Relaxed structures: β-Al0.25In0.5Ga1.25O3/β-AlIn0.5Ga0.5O3 on β-Al0.5In0.5GaO3(010)

Each layer is strained to the substrate's lattice, and an alloy is one ordered cell. In a superlattice, the layers' middles were held while the interfaces relaxed.

Bulk beta-Al0.25In0.5Ga1.25O3, strained in its (010) plane (Al0.25In0.5Ga1.25O3), relaxed in r2SCAN:
{"group": "Pm", "cell": {"a": 5.867, "b": 3.127, "c": 12.506, "beta": 102.9}, "sites": [["Al", "1b", 0.3002, 0.5, 0.1498], ["Ga", "1a", 0.2147, 0, 0.9186], ["Ga", "1a", 0.7934, 0, 0.089], ["Ga", "1b", 0.1989, 0.5, 0.4028], ["Ga", "1b", 0.7029, 0.5, 0.8521], ["Ga", "1b", 0.7972, 0.5, 0.5939], ["In", "1a", 0.3255, 0, 0.6623], ["In", "1a", 0.6701, 0, 0.3364], ["O", "1a", 0.1101, 0, 0.1528], ["O", "1a", 0.2539, 0, 0.484], ["O", "1a", 0.453, 0, 0.8408], ["O", "1a", 0.5418, 0, 0.1593], ["O", "1a", 0.7431, 0, 0.5126], ["O", "1a", 0.9021, 0, 0.8474], ["O", "1b", 0.0964, 0.5, 0.6692], ["O", "1b", 0.2552, 0.5, 0.9992], ["O", "1b", 0.4044, 0.5, 0.3097], ["O", "1b", 0.5887, 0.5, 0.6848], ["O", "1b", 0.7492, 0.5, 0.0084], ["O", "1b", 0.8992, 0.5, 0.3268]]}

A superlattice of the two layers (17 Al, 25 Ga, 14 In and 84 O atoms), relaxed in r2SCAN:
140
Lattice="5.867 0 0 -2.7913 12.1905 0 0 0 21.6647" pbc="T T T"
O 0.216 1.83 0.006
O 2.729 1.923 0.012
In 2.981 4.093 0.025
O 0.144 5.93 0.033
O 2.921 6.254 0.023
In 0.068 8.117 0.022
Ga 1.774 10.403 1.541
O -1.296 12.13 1.504
O 4.363 0.102 1.566
Al 1.346 1.791 1.556
O 1.499 3.766 1.572
O 4.366 3.986 1.576
Ga 0.043 4.916 1.58
Ga 3.023 7.248 1.579
O -1.308 8.185 1.575
O 1.556 8.379 1.563
Ga 4.408 1.079 3.127
O 0.227 1.841 3.12
O 2.731 1.93 3.12
In 2.988 4.093 3.13
O 0.14 5.913 3.137
O 2.926 6.247 3.13
In 0.064 8.091 3.131
O 0.316 10.258 3.132
O 2.931 10.34 3.122
Ga -1.298 11.206 3.113
O 4.372 0.103 4.691
Al 1.343 1.826 4.691
O 1.508 3.775 4.691
O 4.363 3.984 4.691
Ga 0.042 4.91 4.691
Ga 3.019 7.24 4.691
O -1.302 8.158 4.691
O 1.542 8.348 4.691
Ga 1.746 10.388 4.691
O -1.292 12.181 4.691
Ga 4.407 1.085 6.254
O 0.219 1.863 6.254
O 2.734 1.943 6.254
In 2.993 4.101 6.254
O 0.138 5.901 6.254
O 2.929 6.249 6.254
In 0.061 8.074 6.254
O 0.311 10.25 6.254
O 2.927 10.33 6.254
Ga -1.304 11.198 6.254
O 4.372 0.106 7.818
Al 1.343 1.815 7.818
O 1.503 3.767 7.816
O 4.365 3.975 7.814
Ga 0.04 4.907 7.811
Ga 3.023 7.242 7.812
O -1.303 8.166 7.815
O 1.548 8.353 7.813
Ga 1.747 10.394 7.819
O -1.289 12.175 7.82
Ga 4.406 1.072 9.392
O 0.227 1.829 9.385
O 2.73 1.922 9.38
In 2.985 4.085 9.369
O 0.146 5.91 9.363
O 2.931 6.24 9.366
In 0.071 8.089 9.369
O 0.321 10.263 9.38
O 2.926 10.351 9.387
Ga -1.297 11.201 9.391
O 1.498 3.749 10.934
O 4.372 3.978 10.913
Ga 0.048 4.909 10.915
Ga 3.026 7.244 10.917
O -1.307 8.186 10.919
O 1.561 8.375 10.931
O 4.369 0.131 10.983
Al 1.34 1.782 10.951
Ga 1.765 10.417 10.961
O -1.289 12.125 10.995
Al 4.405 1.051 12.498
O 0.177 1.789 12.484
O 2.784 1.897 12.479
In 2.994 4.075 12.466
O 0.147 5.926 12.458
O 2.926 6.242 12.467
In 0.075 8.108 12.467
O 0.281 10.296 12.529
O 2.936 10.407 12.539
Al -1.312 11.181 12.503
O 4.366 0.113 14.008
Al 1.335 1.756 14.015
O 1.491 3.737 14.008
O 4.381 3.98 14.006
Ga 0.053 4.916 14.003
Ga 3.017 7.271 14.003
O -1.304 8.19 14.008
O 1.582 8.45 14.007
Al 1.732 10.444 14.026
O -1.283 12.099 14.02
Al 4.398 1.016 15.539
O 0.174 1.752 15.539
O 2.779 1.873 15.539
In 2.985 4.06 15.539
O 0.155 5.944 15.539
O 2.92 6.246 15.539
In 0.091 8.131 15.539
O 0.297 10.317 15.539
O 2.901 10.439 15.539
Al -1.323 11.174 15.539
O 4.364 0.11 17.071
Al 1.332 1.739 17.071
O 1.484 3.728 17.071
O 4.38 3.981 17.071
Ga 0.052 4.916 17.071
Ga 3.024 7.275 17.071
O -1.304 8.21 17.071
O 1.591 8.463 17.071
Al 1.744 10.452 17.071
O -1.288 12.08 17.071
Al 4.4 1.032 18.587
O 0.174 1.769 18.599
O 2.781 1.886 18.606
In 2.988 4.075 18.606
O 0.145 5.937 18.61
O 2.913 6.253 18.607
In 0.087 8.12 18.605
O 0.293 10.309 18.597
O 2.906 10.426 18.593
Al -1.323 11.175 18.603
O 4.362 0.085 20.083
Al 1.343 1.768 20.123
O 1.493 3.753 20.132
Ga 3.013 7.274 20.147
O -1.304 8.186 20.14
O 1.578 8.451 20.142
Al 1.733 10.432 20.112
O -1.289 12.105 20.125
O 4.372 3.984 20.152
Ga 0.047 4.918 20.152
O 0.275 10.301 21.623
O 2.931 10.417 21.612
Ga 4.401 1.058 21.654
Al -1.314 11.192 21.65
